Relaxed surfaces of Th3Co2N5 (Immm)

Miller indices refer to the conventional cell with roughly a = 3.8 Å, b = 3.5 Å, c = 19.9 Å. A slab's termination, or an adsorbate's site, needn't be the most stable one. Unless it was free, the lattice is the bulk crystal's, which may come from another functional.

A (001) slab (4 Co, 10 N and 6 Th atoms), relaxed in RPBE:
20
Lattice="3.7944 0 0 0 7.0503 0 0 0 23.7851" pbc="T T F"
N 0 3.524 7.84
N 0 7.049 7.84
Th 1.897 1.76 8.155
Th 1.897 5.285 8.155
Co 0 3.523 9.914
N 1.897 3.522 9.886
Co 0 7.048 9.914
N 1.897 7.047 9.886
Th 1.897 1.76 11.893
N 0 3.523 11.893
Th 1.897 5.285 11.893
N 0 7.048 11.893
Co 0 3.522 13.871
N 1.897 3.523 13.899
Co 0 7.048 13.871
N 1.897 7.048 13.899
Th 1.897 1.76 15.63
Th 1.897 5.285 15.63
N 0 3.521 15.945
N 0 7.047 15.945

A (001) slab with H added as an adsorbate (8 Co, 1 H, 20 N and 12 Th atoms, net moment 0.6 μB), relaxed in RPBE with the first 24 atoms held:
41
Lattice="-7.5887 0 0 -3.7944 -7.0503 0 0 0 23.7851" pbc="T T F"
N -7.589 -3.527 6.59
N -3.794 -3.527 6.59
N -7.589 -0.001 6.59
N -3.794 -0.001 6.59
Th -9.486 -5.291 6.905
Th -5.692 -5.291 6.905
Th -5.692 -1.765 6.905
Th -1.897 -1.765 6.905
N -9.486 -3.528 8.636
N -5.692 -3.528 8.636
N -5.692 -0.003 8.636
N -1.897 -0.003 8.636
Co -7.589 -3.528 8.664
Co -3.794 -3.528 8.664
Co -7.589 -0.002 8.664
Co -3.794 -0.002 8.664
Th -9.486 -5.29 10.643
Th -5.692 -5.29 10.643
N -7.589 -3.528 10.643
N -3.794 -3.528 10.643
Th -5.692 -1.765 10.643
Th -1.897 -1.765 10.643
N -7.589 -0.003 10.643
N -3.794 -0.003 10.643
Co -3.794 -3.526 12.518
Co -3.795 -0.004 12.622
Co -0.001 -0.002 12.622
N -5.692 -7.041 12.673
Co -7.588 -3.528 12.666
N -5.662 -3.527 12.748
N -1.926 -3.525 12.748
N -5.692 -0.004 12.672
Th -9.443 -5.309 14.41
Th -5.74 -5.309 14.41
Th -5.739 -1.743 14.408
Th -1.855 -1.744 14.409
N -7.59 -6.976 14.724
N -7.589 -3.539 14.727
N -7.589 -0.091 14.723
N -3.78 -3.531 15.179
H -3.793 -3.524 16.223

A (001) slab (8 Co, 20 N and 12 Th atoms), relaxed in RPBE with the first 24 atoms held:
40
Lattice="-7.5887 0 0 -3.7944 -7.0503 0 0 0 23.7851" pbc="T T F"
N -7.589 -3.527 6.59
N -3.794 -3.527 6.59
N -7.589 -0.001 6.59
N -3.794 -0.001 6.59
Th -9.486 -5.291 6.905
Th -5.692 -5.291 6.905
Th -5.692 -1.765 6.905
Th -1.897 -1.765 6.905
N -9.486 -3.528 8.636
N -5.692 -3.528 8.636
N -5.692 -0.003 8.636
N -1.897 -0.003 8.636
Co -7.589 -3.528 8.664
Co -3.794 -3.528 8.664
Co -7.589 -0.002 8.664
Co -3.794 -0.002 8.664
Th -9.486 -5.29 10.643
Th -5.692 -5.29 10.643
N -7.589 -3.528 10.643
N -3.794 -3.528 10.643
Th -5.692 -1.765 10.643
Th -1.897 -1.765 10.643
N -7.589 -0.003 10.643
N -3.794 -0.003 10.643
Co -7.588 -3.527 12.622
Co -3.793 -3.527 12.621
Co -7.588 -0.002 12.621
N -5.691 -0.004 12.65
Co -3.793 -0.005 12.621
N -1.896 -0.004 12.65
N -9.485 -3.527 12.651
N -5.691 -3.527 12.651
Th -9.484 -5.29 14.38
Th -5.688 -5.29 14.38
Th -5.688 -1.766 14.381
Th -1.896 -1.765 14.381
N -7.586 -3.528 14.694
N -3.792 -3.527 14.695
N -7.586 -0.001 14.694
N -3.792 -0.004 14.694
